Relaxed structures: P42/mnm CoF2(101) on P42/mnm SnO2(101)

1 cell of CoF2(101) on 1 of SnO2(101), with [010] along [010]; the film is strained by +2.6% and +2.0% in the plane and −2.4% along its normal. The learned potential PET-MAD placed the film on the substrate, for up to three pairs of terminations. DFT then relaxed up to 6 Å on each side of the interface, with the rest of the substrate held and the rest of the film rigid, and the same atoms of each slab alone.

The interface (14 Co, 28 F, 28 O and 14 Sn atoms), relaxed in r2SCAN+rVV10:
84
Lattice="4.7519 0 0 0 5.7317 0 0 0 50.4" pbc="T T F"
O 0.876 0.989 7.481
O 1.494 3.851 7.479
Sn 2.195 2.227 8.353
Sn 0.182 5.092 8.354
O 3.286 0.513 9.051
O 3.84 3.379 9.054
O 1.455 2.027 10.234
O 0.92 4.892 10.235
Sn 2.407 0.357 10.96
Sn 4.72 3.222 10.961
O 3.825 1.568 11.781
O 3.3 4.433 11.779
O 1.452 0.232 12.808
O 0.923 3.098 12.808
Sn 0 1.436 13.621
Sn 2.376 4.302 13.621
O 3.3 2.64 14.433
O 3.828 5.506 14.433
O 0.923 1.306 15.465
O 1.452 4.172 15.465
Sn 2.376 2.51 16.278
Sn 0 5.376 16.278
O 3.3 0.848 17.09
O 3.828 3.714 17.09
O 1.452 2.38 18.122
O 0.923 5.246 18.122
Sn 2.376 0.718 18.935
Sn 0 3.584 18.935
O 3.828 1.922 19.747
O 3.3 4.788 19.747
O 1.45 0.587 20.774
O 0.925 3.453 20.774
Sn 0.015 1.795 21.587
Sn 2.361 4.661 21.587
O 3.823 0.135 22.362
O 3.305 3 22.362
O 0.92 1.65 23.455
O 1.455 4.515 23.455
Sn 2.447 2.836 24.213
Sn 4.681 5.702 24.213
O 3.304 1.212 25.052
O 3.824 4.078 25.052
F 1.46 2.789 26.061
F 0.917 5.655 26.061
Co 2.462 1.048 26.828
Co 4.667 3.914 26.828
F 3.807 2.259 27.667
F 3.323 5.126 27.667
F 1.454 0.95 28.614
F 0.925 3.817 28.614
Co 0.019 2.145 29.429
Co 2.361 5.011 29.43
F 3.815 0.477 30.194
F 3.317 3.344 30.194
F 0.941 1.992 31.224
F 1.439 4.857 31.225
Co 0.002 0.32 31.991
Co 2.378 3.186 31.992
F 3.318 1.517 32.761
F 3.814 4.382 32.761
F 0.941 0.156 33.782
F 1.439 3.021 33.783
Co 2.378 1.35 34.55
Co 0.002 4.217 34.55
F 3.814 2.546 35.319
F 3.318 5.413 35.319
F 1.439 1.186 36.342
F 0.941 4.052 36.341
Co 0.002 2.381 37.109
Co 2.378 5.247 37.109
F 3.814 0.711 37.878
F 3.318 3.577 37.878
F 0.938 2.272 38.907
F 1.444 5.137 38.906
Co 0.041 0.623 39.678
Co 2.341 3.49 39.678
F 3.321 1.837 40.343
F 3.814 4.703 40.347
F 0.969 0.48 41.519
F 1.413 3.345 41.516
Co 2.533 1.633 42.165
Co 4.605 4.498 42.168
F 3.387 0.079 42.929
F 3.751 2.946 42.933

The strained slab of P42/mnm CoF2(101) alone (14 Co and 28 F atoms), relaxed in r2SCAN+rVV10:
42
Lattice="4.7519 0 0 0 5.7317 0 0 0 30.24" pbc="T T F"
F 1.365 2.722 6.738
F 1.014 5.586 6.739
Co 2.245 1.169 7.485
Co 0.134 4.034 7.486
F 3.795 2.316 8.143
F 3.338 5.183 8.143
F 1.438 0.951 9.316
F 0.942 3.816 9.316
Co 4.728 2.156 9.993
Co 2.405 5.022 9.993
F 3.816 0.503 10.76
F 3.317 3.369 10.759
F 0.943 2.065 11.793
F 1.44 4.93 11.794
Co 0.004 0.394 12.561
Co 2.379 3.259 12.561
F 3.32 1.59 13.33
F 3.816 4.455 13.33
F 0.943 0.23 14.352
F 1.44 3.095 14.353
Co 2.379 1.424 15.12
Co 0.004 4.29 15.12
F 3.816 2.62 15.889
F 3.32 5.486 15.889
F 1.44 1.259 16.911
F 0.943 4.126 16.911
Co 0.004 2.455 17.678
Co 2.379 5.32 17.678
F 3.816 0.784 18.447
F 3.32 3.651 18.447
F 0.939 2.346 19.476
F 1.446 5.21 19.475
Co 0.043 0.697 20.248
Co 2.343 3.564 20.248
F 3.323 1.911 20.913
F 3.815 4.776 20.917
F 0.971 0.554 22.088
F 1.414 3.419 22.085
Co 2.535 1.707 22.735
Co 4.607 4.572 22.738
F 3.388 0.153 23.499
F 3.753 3.019 23.503
